Relaxed structures from a DFT study of interstitial H near the interface of SiO2 on 4H-SiC(1-100)

They can include metastable forms and reference structures, such as a clean host or a free molecule. Learned potentials proposed many of the starting structures, and made any amorphous part.

A periodic cell (C160H9O138Si224, charge -1), relaxed in HSE06:
531
Lattice="12.3112 10.0772 0 -12.3112 10.0772 0 -0.1149 0.7693 25.09" pbc="T T T"
Si -4.682 5.169 0.195
Si 4.532 5.28 0.189
C -4.54 7.074 0.208
C 7.771 7.073 0.208
C -7.698 7.195 0.167
C 4.612 7.194 0.167
H -9.27 10.028 0.189
H 3.037 10.027 0.187
Si -4.682 15.245 0.198
Si 4.531 15.359 0.189
Si 1.484 5.291 0.327
C 1.494 7.181 0.252
Si 1.482 15.37 0.33
C 1.495 17.26 0.253
Si -1.559 5.145 0.37
C -1.563 7.037 0.383
Si -1.56 15.222 0.373
C -1.563 17.113 0.384
Si 3.032 2.785 1.131
C -3.157 4.541 1.141
Si -9.25 7.762 1.144
Si -6.14 7.772 1.067
Si 3.061 7.761 1.143
Si 6.171 7.771 1.065
Si 6.098 12.769 1.148
Si 3.029 12.863 1.134
C -3.157 14.618 1.145
C -6.231 14.655 1.063
C 6.078 14.655 1.059
Si -0.012 2.647 1.172
Si -3.124 2.696 1.24
C -0.006 4.534 1.186
C 3.039 4.678 1.195
Si -3.093 7.756 1.214
Si -0.026 7.757 1.2
Si 9.218 7.756 1.214
C -9.263 9.63 1.212
C -0.074 9.636 1.212
C 3.046 9.629 1.21
C -6.139 9.655 1.178
C -3.116 9.652 1.2
C 6.17 9.655 1.174
C 9.195 9.652 1.198
Si -0.014 12.724 1.175
Si -6.211 12.769 1.155
Si -3.124 12.773 1.246
C -0.008 14.611 1.189
C 3.037 14.756 1.196
Si -0.026 17.836 1.2
C -0.072 19.714 1.211
C 1.534 2.086 2.038
Si -7.715 10.28 2.037
Si 4.595 10.279 2.033
C -7.757 12.179 2.014
C 1.532 12.163 2.041
C 4.552 12.179 2.011
C -1.565 2.079 2.08
Si -10.807 10.271 2.056
Si -4.644 10.267 2.108
Si -1.586 10.262 2.112
Si 1.502 10.27 2.055
Si 7.666 10.266 2.103
Si 10.726 10.262 2.11
C -4.676 12.163 2.083
C -1.566 12.156 2.086
C 7.633 12.163 2.072
Si -6.201 5.218 2.881
Si -3.131 5.211 2.925
Si 6.112 5.217 2.885
C -6.161 7.117 2.861
C 3.055 7.137 2.927
C 6.151 7.116 2.861
Si -3.131 15.288 2.93
C 3.055 17.215 2.929
Si -0.026 5.198 2.958
Si 3.047 5.25 2.959
C -3.103 7.107 2.96
C -0.024 7.099 2.954
Si -0.028 15.277 2.961
Si 3.045 15.329 2.959
C -3.102 17.184 2.961
C -0.024 17.177 2.955
Si -1.569 2.702 3.84
Si 1.516 2.705 3.823
C -4.67 4.594 3.804
C -1.584 4.589 3.819
C 1.513 4.595 3.847
C 4.587 4.6 3.812
Si -4.648 7.735 3.821
Si -1.563 7.73 3.847
Si 1.514 7.745 3.834
Si 7.663 7.734 3.821
Si -7.707 7.753 3.792
Si 4.604 7.751 3.791
C -10.81 9.634 3.83
C -7.715 9.641 3.814
C 1.5 9.633 3.83
C 4.594 9.639 3.81
Si -7.74 12.786 3.808
Si -4.661 12.783 3.842
Si -1.57 12.78 3.846
Si 1.512 12.783 3.824
Si 4.569 12.787 3.803
Si 7.647 12.783 3.83
C -4.668 14.67 3.811
C -1.584 14.667 3.825
C 1.511 14.673 3.85
C 4.585 14.678 3.809
Si -1.563 17.808 3.848
Si 1.514 17.824 3.836
C -4.643 9.623 3.858
C -1.576 9.619 3.864
C 7.666 9.622 3.853
C 10.737 9.62 3.862
Si -0.03 0.184 4.73
C -0.028 2.08 4.71
Si -9.263 10.261 4.709
Si -6.189 10.265 4.719
Si -3.109 10.258 4.744
Si -0.032 10.26 4.73
Si 3.047 10.26 4.705
Si 6.121 10.263 4.712
Si 9.2 10.257 4.737
C -9.266 12.157 4.704
C -6.201 12.157 4.699
C -3.112 12.156 4.724
C -0.03 12.158 4.715
C 3.042 12.156 4.702
C 6.108 12.156 4.689
C 9.193 12.155 4.706
Si -4.659 5.227 5.587
Si -1.578 5.222 5.599
Si 1.503 5.223 5.622
Si 4.585 5.225 5.59
C -7.718 7.124 5.576
C -4.65 7.118 5.594
C -1.57 7.114 5.614
C 1.509 7.118 5.612
C 4.595 7.122 5.574
C 7.662 7.115 5.594
Si -4.657 15.301 5.594
Si -1.579 15.302 5.605
Si 1.501 15.304 5.624
Si 4.583 15.305 5.587
C -1.568 17.191 5.616
C 1.508 17.197 5.614
Si -0.037 2.703 6.486
C -3.116 4.595 6.473
C -0.047 4.593 6.494
C 3.05 4.594 6.496
Si -6.184 7.747 6.479
Si -3.11 7.743 6.494
Si -0.035 7.739 6.506
Si 3.056 7.738 6.487
Si 6.128 7.742 6.478
C -9.268 9.63 6.484
C -6.186 9.633 6.486
C -3.103 9.631 6.509
C -0.035 9.628 6.499
C 3.042 9.628 6.479
C 6.124 9.629 6.479
C 9.205 9.628 6.5
Si -9.273 12.78 6.479
Si -6.196 12.779 6.471
Si -3.108 12.781 6.499
Si -0.04 12.783 6.488
Si 3.036 12.782 6.473
Si 6.115 12.78 6.456
Si 9.196 12.781 6.475
C -6.195 14.667 6.469
C -3.112 14.67 6.486
C -0.048 14.672 6.501
C 3.047 14.673 6.496
C 6.113 14.669 6.461
Si -3.11 17.818 6.494
Si -0.034 17.82 6.51
Si 3.054 17.82 6.49
C -0.033 19.707 6.5
C -7.731 12.156 7.337
C 4.58 12.152 7.322
C 7.653 12.155 7.34
C -1.583 2.085 7.359
C 1.497 2.079 7.36
Si -10.808 10.264 7.385
Si -7.73 10.262 7.365
Si -4.647 10.264 7.378
Si -1.564 10.264 7.399
Si 1.501 10.259 7.376
Si 4.583 10.256 7.354
Si 7.664 10.261 7.368
Si 10.742 10.265 7.391
C -4.654 12.156 7.357
C -1.565 12.163 7.396
C 1.491 12.155 7.356
C -6.177 7.118 8.244
C 6.137 7.113 8.244
Si -6.197 15.297 8.24
Si 6.111 15.304 8.23
Si -3.113 5.229 8.253
Si -0.056 5.219 8.279
Si 3.047 5.216 8.286
C -3.11 7.122 8.265
C -0.045 7.115 8.284
C 3.057 7.113 8.268
Si -3.111 15.302 8.267
Si -0.057 15.304 8.286
Si 3.045 15.302 8.284
C -3.109 17.193 8.266
C -0.043 17.195 8.29
C 3.054 17.195 8.272
Si -1.586 2.711 9.14
Si 1.481 2.687 9.143
C -4.666 4.594 9.081
C 1.481 4.583 9.14
Si -7.699 7.739 9.147
Si 1.507 7.735 9.149
Si 4.615 7.724 9.148
C -7.726 9.62 9.125
C -4.639 9.635 9.146
C 4.588 9.61 9.116
C 7.671 9.629 9.135
Si -7.74 12.78 9.103
Si -4.659 12.783 9.128
Si 1.479 12.772 9.127
Si 4.583 12.78 9.073
Si 7.65 12.783 9.107
C -4.662 14.669 9.099
C 1.481 14.663 9.149
C -1.601 4.605 9.188
C 4.603 4.593 9.166
Si -1.586 7.743 9.183
Si 7.667 7.744 9.151
Si -4.645 7.75 9.15
C -10.815 9.634 9.161
C -1.558 9.634 9.174
C 1.495 9.624 9.151
C 10.745 9.632 9.162
Si -1.564 12.787 9.186
C -1.591 14.678 9.212
C 4.599 14.67 9.16
Si -1.589 17.825 9.182
Si 1.507 17.828 9.16
C 3.044 12.119 9.904
C 6.097 12.142 9.941
C -0.075 2.098 10.022
Si -9.262 10.248 10.031
Si 3.054 10.221 10.003
Si -6.195 10.266 9.998
Si -3.099 10.273 10.044
Si 6.121 10.259 9.983
Si 9.21 10.273 10.032
C -9.26 12.141 9.961
C -6.211 12.147 9.961
C -3.119 12.156 10.014
C 9.177 12.154 9.991
Si -0.026 10.262 10.085
C -0.019 12.169 10.108
Si -0.039 20.358 10.079
Si -4.67 5.233 10.826
Si -4.674 15.306 10.849
Si 1.477 5.216 10.911
C -7.652 7.115 10.928
C -4.638 7.132 10.929
C 1.512 7.115 10.916
C 4.659 7.104 10.934
C 7.673 7.129 10.933
Si 1.474 15.315 10.916
C 1.512 17.203 10.932
Si -1.597 5.243 11
Si 4.634 5.203 10.983
C -1.604 7.142 10.986
Si -1.606 15.332 11.02
Si 4.64 15.3 10.971
C -1.612 17.22 10.983
Si 3.029 12.774 11.601
C 3.025 4.577 11.731
C 6.13 9.674 11.748
Si -9.344 12.748 11.732
Si -6.258 12.746 11.718
Si 6.058 12.752 11.69
C 3.027 14.66 11.73
Si -0.024 2.699 11.85
C -3.2 4.559 11.756
Si -0.028 7.74 11.804
Si 3.096 7.683 11.768
Si -6.142 7.81 11.828
Si 6.17 7.798 11.832
C -9.239 9.575 11.797
C 3.07 9.561 11.781
C -6.182 9.68 11.763
C -3.09 9.69 11.829
C 9.21 9.694 11.82
Si -3.105 12.76 11.786
Si 9.2 12.756 11.764
C -3.201 14.641 11.79
C 6.2 14.623 11.832
Si -0.044 17.843 11.801
Si 3.103 17.79 11.776
C -0.061 4.62 11.892
Si -3.139 7.814 11.861
C -0.018 9.611 11.882
Si -0.016 12.825 11.924
C -6.109 14.621 11.855
C -0.056 14.721 11.927
Si -3.143 17.899 11.861
C -0.045 19.688 11.866
C 1.484 1.986 12.498
Si 4.586 10.276 12.633
Si 7.643 10.336 12.644
C -7.785 12.176 12.65
C -4.703 12.194 12.617
C 4.509 12.167 12.573
C 7.592 12.199 12.605
C -1.597 2.076 12.668
Si 1.571 10.215 12.681
Si -10.771 10.273 12.662
Si -7.734 10.286 12.671
Si -4.666 10.332 12.656
C 1.614 12.122 12.651
C -1.578 12.156 12.708
Si -1.548 10.282 12.783
Si 10.76 10.288 12.777
O -3.62 4.941 13.11
O -3.631 15.033 13.14
O 3.231 6.918 13.222
O 3.283 16.994 13.217
O -0.044 7.059 13.294
O -0.092 17.175 13.298
Si 2.995 5.309 13.425
Si 2.984 15.41 13.431
O -5.917 7.51 13.456
O 6.396 7.509 13.464
O -3.333 7.564 13.492
Si -5.167 14.514 13.526
Si 7.153 14.52 13.484
O -3.335 17.658 13.495
Si 0.093 5.453 13.585
Si 0.074 15.589 13.611
H -1.623 2.488 13.685
H -1.65 12.545 13.732
O 7.311 12.912 13.847
O 2.128 12.59 13.933
O -4.963 12.904 13.855
H 4.627 9.829 14.04
H 1.936 2.245 14.106
H -7.681 9.798 14.066
Si 3.767 12.855 14.109
O 1.57 5.146 14.158
O -10.591 9.634 14.164
O -4.688 9.731 14.174
O 1.751 9.714 14.213
O 7.606 9.746 14.164
O 1.559 15.321 14.172
O 4.074 4.461 14.269
Si -4.641 8.107 14.319
Si 7.669 8.123 14.324
Si -8.258 12.875 14.309
O 3.993 14.479 14.308
O -1.468 9.817 14.357
O 10.834 9.831 14.358
O -5.692 5.126 14.809
O -0.895 5.088 14.812
O -9.698 12.387 14.839
O -0.906 15.2 14.836
O -5.732 15.122 14.878
O 4.232 12.178 15.475
O -7.336 12.487 15.566
Si 1.803 19.061 15.625
O 2.859 7.764 15.748
Si 1.811 9.011 15.662
O 2.838 17.797 15.739
O -4.616 7.842 15.915
O 7.695 7.877 15.921
Si -1.084 9.431 15.885
Si -1.074 19.501 15.879
O 0.282 8.549 15.972
O 0.275 18.596 15.963
Si -0.867 4.684 16.376
Si -0.877 14.807 16.402
Si 6.176 15.24 16.354
Si -6.094 15.291 16.444
O -1.2 3.106 16.47
O -7.171 6.403 16.492
O 5.204 6.487 16.496
O -1.236 13.232 16.491
O -2.311 8.71 16.621
O -2.311 18.796 16.623
O -9.956 10.081 16.699
O 2.339 10.118 16.736
Si -8.276 7.522 16.824
Si 4.061 7.557 16.834
O -0.754 10.741 16.754
O 11.596 10.707 16.772
Si 4.278 12.925 16.908
Si -7.849 13.007 17.014
O 5.574 13.861 16.95
O 3.119 3.835 17.133
O 0.59 4.907 17.091
O -4.756 5.249 17.14
O -7.625 9.015 17.066
O 4.683 9.058 17.094
O 3.046 13.942 17.125
O 0.578 15.024 17.11
O -4.632 15.395 17.057
O -2.046 5.458 17.158
Si -3.768 8.365 17.229
Si 8.545 8.392 17.237
O -1.988 15.609 17.237
O -6.697 14.087 17.359
Si -0.514 2.033 17.463
Si -0.557 12.137 17.464
O 1.033 2.414 17.718
Si -8.653 10.161 17.662
Si 3.643 10.172 17.708
O 0.994 12.516 17.708
Si 1.667 3.902 17.808
Si 1.616 14.007 17.84
O -8.02 11.637 17.872
O 4.254 11.659 17.92
Si -3.436 5.533 17.98
O -4.501 9.638 17.973
O 7.808 9.667 17.974
Si -3.402 15.661 18.014
O 3.31 7.136 18.213
O 3.301 17.199 18.219
O -3.604 7.137 18.31
O -3.608 17.26 18.346
O -1.194 2.122 18.92
O -1.217 12.209 18.928
O -3.422 4.379 19.136
O -9.065 9.632 19.144
O -3.435 14.48 19.146
O 3.23 9.627 19.179
O 1.879 4.328 19.359
O 1.861 14.404 19.384
Si -8.946 8.061 19.537
Si 3.366 8.05 19.549
Si -4.277 10.22 19.503
Si 8.034 10.227 19.511
O -2.707 9.814 19.651
O 9.603 9.821 19.656
O -4.408 11.884 19.775
O 7.902 11.886 19.792
O -7.482 7.808 20.162
O 4.835 7.803 20.163
Si 8.581 13.349 20.306
Si -3.746 13.354 20.302
O -0.592 8.194 20.363
O 2.101 17.764 20.446
O -0.597 18.272 20.362
Si -0.989 2.181 20.519
O 2.105 7.663 20.452
O -5.284 9.337 20.479
O 7.027 9.339 20.482
Si -1.009 12.263 20.529
Si 1.254 4.355 20.843
Si -1.621 9.401 20.766
Si -1.621 19.481 20.768
Si 1.236 14.437 20.87
O 0.235 3.11 21.001
O 0.445 5.761 21.018
O 0.21 13.197 21.015
O 0.445 15.85 21.032
O -2.369 2.825 21.061
Si 0.643 7.369 21.059
Si -6.191 8.094 21.079
Si 6.124 8.094 21.082
O 11.549 10.749 21.074
O -0.769 10.752 21.071
O -2.39 12.904 21.066
Si 0.645 17.46 21.059
O -5.37 6.7 21.257
O 6.944 6.701 21.26
O -4.517 14.277 21.433
O 7.811 14.281 21.431
O 2.458 4.166 21.947
O -2.608 8.985 21.967
O 9.703 8.98 21.968
O 2.448 14.235 21.959
Si -4.501 5.664 22.167
Si -4.505 15.738 22.171
O -3.063 6.441 22.361
O -3.064 16.512 22.363
O -6.812 8.368 22.541
O 5.498 8.366 22.541
O 0.65 7.892 22.577
O 0.651 17.979 22.577
Si -2.922 7.9 23.086
O -9.368 8.984 23.143
O 2.94 8.981 23.142
Si -2.922 17.972 23.086
Si 2.749 4.516 23.499
Si 2.744 14.593 23.508
Si -7.83 8.94 23.631
Si 4.479 8.938 23.631
O -4.988 5.477 23.717
Si 1.41 8.791 23.661
O -11.547 10.301 23.706
O 0.759 10.297 23.704
O -4.989 15.552 23.721
Si 1.413 18.873 23.663
O 4.096 5.427 23.769
O -7.341 10.503 23.762
O 4.967 10.502 23.759
O 4.091 15.503 23.77
O 1.462 5.422 23.919
O -4.294 8.244 23.928
O 8.017 8.241 23.928
O -1.82 10.947 23.919
O 10.493 10.945 23.918
O -4.662 10.98 23.885
O 7.648 10.979 23.884
O 1.457 15.5 23.923
H -1.624 5.502 24.048
O -1.65 8.116 24.07
H -1.625 15.576 24.052
O -1.65 18.189 24.07
Si -0.329 1.035 24.586
O 2.864 3.27 24.574
Si -0.33 11.111 24.587
Si -6.135 11.199 24.579
Si 6.174 11.198 24.575
Si -3.241 11.285 24.628
Si 9.071 11.283 24.625
O 2.859 13.346 24.578
O -0.092 2.651 24.784
O -0.093 12.727 24.787
O -6.346 12.806 24.767
O 5.959 12.805 24.76
O -3.23 12.905 24.836
O 9.082 12.904 24.83
